Relaxed surfaces of MgSiAs2 (C222)

Miller indices refer to the conventional cell with roughly a = 37.5 Å, b = 5.8 Å, c = 6.0 Å. A slab's termination, or an adsorbate's site, needn't be the most stable one. Unless it was free, the lattice is the bulk crystal's, which may come from another functional.

A (701) slab (84 As, 42 Mg and 42 Si atoms), relaxed in r2SCAN:
168
Lattice="5.7841 0 0 0 56.3737 0 0 0 24.6529" pbc="T T F"
As 1.6 8.987 6.786
As 1.785 17.131 6.833
As 1.437 33.158 6.873
As 0.984 21.392 6.983
As 1.687 29.409 7.034
As 0.975 0.985 7.092
As 1.226 13.427 7.071
As 1.698 41.311 7.103
As 1.34 53.07 7.096
As 1.249 5.236 7.249
As 1.349 25.641 7.331
As 1.256 37.602 7.278
As 1.822 49.388 7.284
Mg 2.627 11.255 7.419
Mg 2.656 19.492 7.41
As 1.271 45.747 7.507
Mg 2.5 2.972 7.675
Si 2.481 7.145 7.705
Si 2.589 15.241 7.695
Mg 2.57 23.286 7.665
Si 2.518 31.451 7.813
Mg 2.553 35.385 7.755
Mg 2.708 43.592 7.797
Mg 2.462 55.404 7.798
Si 2.604 27.472 7.936
Si 2.58 39.444 7.941
Si 2.544 51.485 8.06
Si 2.71 47.47 8.211
Mg 0.129 17.484 8.843
Mg 0.112 9.201 8.934
As 4.503 15.289 9.016
As 4.334 7.116 9.071
Si 0.067 13.308 9.139
Si 0.095 1.221 9.201
Si 5.734 5.185 9.208
As 4.447 11.397 9.201
Si 0.197 21.448 9.15
Mg 0.106 29.523 9.177
Mg 0.15 33.43 9.185
As 4.514 3.182 9.3
As 4.426 19.632 9.259
As 4.63 23.445 9.255
Si 0.038 25.442 9.288
As 4.444 27.386 9.265
Si 0.049 37.521 9.316
As 4.443 39.457 9.343
Mg 0.2 41.552 9.264
Mg 0.137 49.734 9.319
As 4.21 31.477 9.407
Mg 0.1 53.595 9.414
As 4.485 35.587 9.471
As 4.603 47.509 9.503
As 4.401 55.75 9.528
As 4.475 43.648 9.615
Si 0.146 45.519 9.612
As 4.188 51.591 9.68
As 1.536 13.455 11.041
As 1.558 9.608 11.125
Si 2.95 11.523 11.081
Mg 2.966 15.628 11.099
As 1.494 17.749 11.132
As 1.657 21.548 11.072
As 1.439 1.271 11.175
As 1.228 5.426 11.204
Si 3.027 19.595 11.198
Mg 2.996 23.739 11.24
As 1.451 37.553 11.24
Mg 2.919 7.396 11.252
As 1.274 25.696 11.294
As 1.722 33.713 11.271
Si 2.967 35.735 11.32
Mg 2.917 3.428 11.35
Mg 2.928 27.702 11.414
As 1.506 29.888 11.382
Si 2.979 31.722 11.404
Si 2.958 55.859 11.411
Mg 2.987 39.697 11.54
As 1.54 41.844 11.504
As 1.618 45.679 11.488
Mg 2.934 47.954 11.531
As 1.719 53.835 11.466
Si 3.026 43.727 11.562
As 1.395 50.041 11.604
Si 2.962 51.838 11.692
Si 0.07 9.719 12.961
As 4.287 11.516 13.048
Mg 0.042 13.603 13.122
Si 0.134 17.83 13.091
As 4.432 19.712 13.149
Mg 0.095 21.859 13.113
Si 0.066 5.698 13.242
As 4.611 7.721 13.187
As 4.51 15.878 13.165
Si 0.087 29.834 13.249
Mg 0.035 33.855 13.239
Mg 0.025 1.755 13.303
Si 0.075 25.822 13.333
As 4.398 31.669 13.271
As 4.343 24.004 13.413
As 4.614 27.843 13.382
As 4.166 35.861 13.359
Mg 0.104 37.817 13.412
Mg 0.026 54.16 13.401
As 4.12 56.131 13.449
As 4.331 3.912 13.478
Si 0.135 41.961 13.455
As 4.386 43.808 13.521
As 4.45 51.949 13.528
As 4.549 40.009 13.58
Mg 0.074 45.929 13.554
As 4.428 48.101 13.612
Si 0.058 50.034 13.572
As 1.296 9.966 14.973
Si 3.038 16.038 15.041
As 1.583 17.909 15.037
As 1.509 5.807 15.125
As 1.711 14.047 15.15
Mg 2.992 7.962 15.239
As 1.593 25.97 15.182
As 1.318 30.08 15.246
Mg 3.029 11.823 15.334
As 1.551 22.1 15.31
Si 2.941 24.036 15.337
Si 2.842 -0.002 15.445
As 1.622 2.001 15.353
Mg 3.093 20.004 15.389
As 1.551 34.171 15.388
Si 2.93 36.115 15.365
As 1.738 38.111 15.398
As 1.534 41.924 15.393
Si 2.987 3.962 15.452
Mg 3.042 28.126 15.468
Mg 2.998 32.034 15.475
Si 3.089 40.109 15.502
Si 2.959 48.249 15.514
As 1.554 50.16 15.452
As 1.611 46.268 15.637
As 1.442 54.441 15.581
Mg 3.004 52.355 15.719
Mg 3.021 44.073 15.81
Si 5.602 14.087 16.442
Si 5.436 10.072 16.593
Si 5.472 22.113 16.712
Si 5.496 34.085 16.717
Si 5.41 30.105 16.84
Mg 5.354 6.153 16.855
Mg 5.6 17.964 16.856
Mg 5.445 26.172 16.898
Si 5.373 54.412 16.947
Mg 5.392 2.211 16.978
Mg 5.462 38.271 16.988
Si 5.481 46.316 16.958
As 4.163 15.81 17.146
Mg 5.548 42.065 17.242
Mg 5.519 50.302 17.234
As 4.241 35.916 17.321
As 4.715 12.168 17.369
As 4.148 23.954 17.375
As 4.141 56.321 17.404
As 4.59 20.245 17.55
As 3.867 4.198 17.561
As 4.232 8.487 17.556
As 4.579 32.148 17.619
As 4.118 48.13 17.582
As 3.876 40.165 17.669
As 4.329 28.399 17.78
As 4.677 44.425 17.82
As 4.492 52.57 17.866

A (011) slab (70 As, 35 Mg and 35 Si atoms), relaxed in r2SCAN:
140
Lattice="8.324 0 0 0 37.7123 0 0 0 23.0267" pbc="T T F"
As 6.316 4.07 6.815
As 2.2 9.335 6.844
As 6.613 25.565 6.785
As 2.521 30.93 6.865
As 6.187 20.428 6.989
As 6.204 15.046 7.075
As 6.144 36.548 7.084
As 2.466 3.98 7.399
As 6.765 9.297 7.368
As 2.53 14.548 7.373
As 2.351 19.97 7.385
As 2.046 25.441 7.393
As 6.175 30.883 7.435
As 2.381 36.13 7.379
Mg 0.166 5.311 7.557
Mg 0.185 21.482 7.623
Mg 4.409 26.685 7.62
Mg 4.388 10.487 7.661
Mg 0.278 15.845 7.724
Si 0.017 26.578 7.742
Mg 0.272 31.915 7.672
Mg 0.167 37.5 7.689
Si 4.561 5.043 7.779
Si 0.482 10.389 7.776
Si 4.285 21.235 7.838
Si 4.158 32.013 7.917
Si 4.34 15.903 7.964
Si 4.269 37.414 7.951
As 4.515 6.913 9.159
As 0.317 12.196 9.217
Mg 6.38 13.562 9.23
Mg 6.411 19.058 9.241
As 4.294 23.125 9.181
Mg 6.533 24.501 9.243
As 0.159 28.401 9.163
Mg 6.448 2.968 9.266
Mg 2.261 8.248 9.295
Mg 2.429 29.732 9.252
Mg 6.431 35.101 9.277
As 4.268 1.516 9.388
Si 6.516 8.174 9.417
Si 6.515 29.7 9.429
As 0.289 1.527 9.535
Si 2.275 2.832 9.471
Si 2.276 13.52 9.479
As 0.274 17.629 9.538
As 4.242 17.645 9.484
Si 2.23 18.962 9.538
Si 2.276 24.351 9.467
As 0.324 33.685 9.515
As 4.203 33.741 9.467
Si 2.217 35.093 9.506
As 0.112 6.829 9.617
As 4.22 12.175 9.609
As 0.313 23.05 9.634
As 4.599 28.337 9.601
As 2.314 4.213 11.411
As 6.376 9.477 11.396
As 2.486 25.693 11.424
As 6.726 30.947 11.438
Si 0.285 0.146 11.513
Mg 4.447 0.056 11.513
Si 0.285 5.446 11.513
Mg 4.447 5.724 11.513
Si 4.447 10.824 11.513
Mg 0.285 10.875 11.513
As 2.153 14.795 11.503
As 6.742 14.795 11.523
Mg 4.447 16.038 11.513
Si 0.285 16.276 11.513
As 2.301 20.347 11.5
As 6.594 20.347 11.527
Si 0.285 21.627 11.513
Mg 4.447 21.861 11.513
Si 4.447 26.995 11.513
Mg 0.285 27.147 11.513
Mg 4.447 32.181 11.513
Si 0.285 32.391 11.513
As 2.224 36.44 11.501
As 6.671 36.44 11.526
As 6.581 4.213 11.616
As 2.519 9.477 11.631
As 6.409 25.693 11.603
As 2.169 30.947 11.588
As 0.459 6.829 13.41
As 4.675 12.175 13.417
As 0.258 23.05 13.393
As 4.296 28.337 13.426
As 0.282 1.527 13.492
Si 6.619 13.52 13.548
As 0.297 17.629 13.488
As 4.652 17.645 13.543
Si 6.665 18.962 13.489
As 0.246 33.685 13.512
Si 6.678 35.093 13.52
As 4.626 1.516 13.639
Si 6.62 2.832 13.556
Si 2.379 8.174 13.61
Si 6.618 24.351 13.56
Si 2.38 29.7 13.598
As 4.692 33.741 13.56
Mg 6.634 8.248 13.732
Mg 2.464 35.101 13.749
Mg 2.447 2.968 13.76
As 0.254 12.196 13.809
Mg 2.514 13.562 13.797
Mg 2.484 19.058 13.786
As 4.601 23.125 13.846
Mg 2.362 24.501 13.784
Mg 6.465 29.732 13.775
As 4.38 6.913 13.867
As 0.412 28.401 13.864
Si 4.555 15.903 15.063
Si 4.737 32.013 15.11
Si 4.625 37.414 15.076
Si 4.334 5.043 15.248
Si 4.61 21.235 15.189
Si 0.089 10.389 15.251
Mg 0.292 15.845 15.303
Si 0.554 26.578 15.285
Mg 0.404 37.5 15.338
Mg 4.507 10.487 15.366
Mg 0.386 21.482 15.404
Mg 4.486 26.685 15.406
Mg 0.299 31.915 15.354
Mg 0.405 5.311 15.469
As 6.429 3.98 15.627
As 6.544 19.97 15.642
As 6.849 25.441 15.634
As 2.72 30.883 15.592
As 6.514 36.13 15.648
As 2.13 9.297 15.658
As 6.365 14.548 15.654
As 2.751 36.548 15.942
As 2.69 15.046 15.952
As 2.708 20.428 16.038
As 2.579 4.07 16.212
As 6.695 9.335 16.182
As 2.282 25.565 16.242
As 6.374 30.93 16.162

A (601) slab (42 As, 21 Mg and 21 Si atoms), relaxed in r2SCAN with the first 30 atoms held:
84
Lattice="5.7841 0 0 -2.8921 26.0393 0 0 0 27.0659" pbc="T T F"
As 1.214 12.645 11.236
Mg 2.892 14.585 11.495
As 1.543 16.778 11.72
Si 2.892 18.732 11.679
As 1.415 20.61 11.795
Mg 2.892 22.705 12.028
As 4.435 2.594 12.336
As 1.415 24.801 12.261
Si 0 0.64 12.377
Mg 0 4.786 12.561
As 4.106 6.726 12.819
Mg 0 8.723 12.944
As 4.338 10.884 13.286
Si 0 12.736 13.256
As -1.214 14.749 13.445
Si 0 16.785 13.534
As -1.543 18.596 13.629
Mg 0 20.662 13.974
As -1.415 22.836 14.132
Si 0 24.769 14.195
As 1.477 0.664 14.258
Mg 2.892 2.838 14.416
As 1.349 4.904 14.762
Si 2.892 6.715 14.857
As 1.678 8.751 14.945
Si 2.892 10.763 15.135
As 1.446 12.616 15.105
Mg 2.892 14.776 15.446
As 1.214 16.773 15.571
Mg 2.892 18.714 15.829
As 1.455 16.373 7.254
As 1.214 12.554 7.352
As 1.168 20.783 7.823
As 1.682 24.494 7.883
Mg 2.157 10.125 7.979
Si 2.394 14.468 7.957
Mg 2.552 18.584 8.013
As 3.788 2.653 8.258
Mg 5.478 0.783 8.582
Si 2.51 22.567 8.59
As 4.242 6.918 8.71
Si 0.105 8.641 8.849
Mg -0.395 4.577 8.953
As 4.446 10.507 9.193
Si -0.149 12.52 9.257
As -1.515 14.447 9.29
Mg 0.084 16.507 9.49
As -1.407 18.656 9.804
Si -0.008 20.577 9.863
As -1.357 22.543 9.925
Mg 0.052 24.76 9.941
Si 2.965 2.664 10.407
As 1.429 0.799 10.453
As 1.689 4.688 10.587
Si 2.949 6.708 10.705
As 1.41 8.476 10.844
Mg 2.836 10.597 11.221
As 1.572 20.902 15.889
Si 2.878 22.835 15.97
As 1.395 24.689 16.205
Mg 0.11 0.759 16.512
As 4.355 2.873 16.63
Si -0.031 4.823 16.708
As 4.403 6.76 16.714
Mg 0.084 8.913 17.02
As 4.148 10.903 17.125
Mg 0.08 12.831 17.327
As -1.346 15.004 17.585
Si 0.065 16.916 17.62
Si 0.262 20.987 17.825
As -1.04 18.967 17.866
Si 2.494 2.862 18.02
As -1.785 22.522 18.107
Mg -0.286 24.812 18.165
Mg 2.459 6.926 18.412
Si 2.455 10.848 18.691
As 1.506 0.986 18.774
As 1.17 4.664 18.751
Si 2.596 14.834 18.893
Mg 2.614 19.023 19.293
As 1.297 9.091 19.418
As 1.983 21.61 19.459
As 1.582 12.861 19.559
As 1.368 16.699 19.574

A (710) slab (42 As, 21 Mg and 21 Si atoms), relaxed in r2SCAN with the first 28 atoms held:
84
Lattice="5.986 0 0 0 27.6657 0 0 0 24.4917" pbc="T T F"
As 1.468 27.138 11.102
Si 2.993 1.265 11.245
Mg 2.993 9.095 11.166
Mg 2.993 13.045 11.163
As 1.379 19.09 11.243
As 1.318 23.11 11.219
As 1.737 3.251 11.257
Si 2.993 5.238 11.268
As 1.318 11.058 11.294
As 1.379 15.079 11.27
Mg 2.993 17.084 11.257
Mg 2.993 25.074 11.348
As 1.468 7.031 11.411
Mg 2.993 21.124 11.351
As 4.518 5.254 13.067
As 4.668 9.084 13.133
As 4.249 1.135 13.228
Mg 0 3.099 13.215
As 4.607 13.008 13.2
Si 0 14.968 13.228
Si 0 18.882 13.186
Si 0 22.831 13.183
Mg 0 26.837 13.241
Si 0 7.106 13.273
Si 0 11.055 13.27
As 4.607 16.929 13.256
As 4.668 20.852 13.323
As 4.518 24.682 13.389
As 1.396 3.748 6.914
As 1.703 7.486 7.086
As 0.953 27.154 7.06
As 1.175 15.378 7.193
As 1.039 19.357 7.174
As 1.042 23.112 7.159
As 1.32 11.182 7.35
Mg 2.693 13.39 7.591
Mg 2.695 17.397 7.626
Mg 2.752 21.239 7.647
Mg 2.522 1.45 7.674
Mg 2.568 25.207 7.711
Si 2.551 5.428 7.783
Si 2.666 9.406 7.954
As 4.619 9.486 9.1
Mg 0.046 3.367 9.192
Mg 0.066 7.309 9.195
As 4.698 13.372 9.167
Si 0.115 15.331 9.242
Si 0.013 23.082 9.242
Si 0.022 27.021 9.166
As 4.296 5.39 9.313
Si 0.029 11.432 9.323
As 4.656 17.256 9.253
Si 0.044 19.215 9.278
As 4.612 21.144 9.336
As 4.632 25.051 9.311
As 4.505 1.235 9.377
As 1.401 10.879 15.147
As 1.43 14.804 15.109
As 1.36 18.802 15.13
As 1.507 22.868 15.068
Si 2.951 0.949 15.222
As 1.343 6.93 15.177
As 1.561 2.909 15.342
Mg 3.094 4.994 15.259
Mg 3.129 8.908 15.293
Si 3.075 24.663 15.318
As 1.699 26.642 15.255
Mg 3.139 12.834 15.38
Mg 3.059 16.846 15.399
Mg 3.053 20.785 15.413
Si 5.609 3.009 16.546
Si 5.479 10.822 16.48
Si 5.543 6.978 16.631
Si 5.656 14.666 16.608
Si 5.579 18.573 16.658
Mg 5.555 22.543 16.805
Mg 5.556 26.46 16.786
As 4.335 1.165 17.14
As 4.645 4.96 17.435
As 3.994 24.509 17.422
As 4.702 16.564 17.539
As 4.659 8.901 17.579
As 4.737 12.77 17.587
As 4.474 20.242 17.616
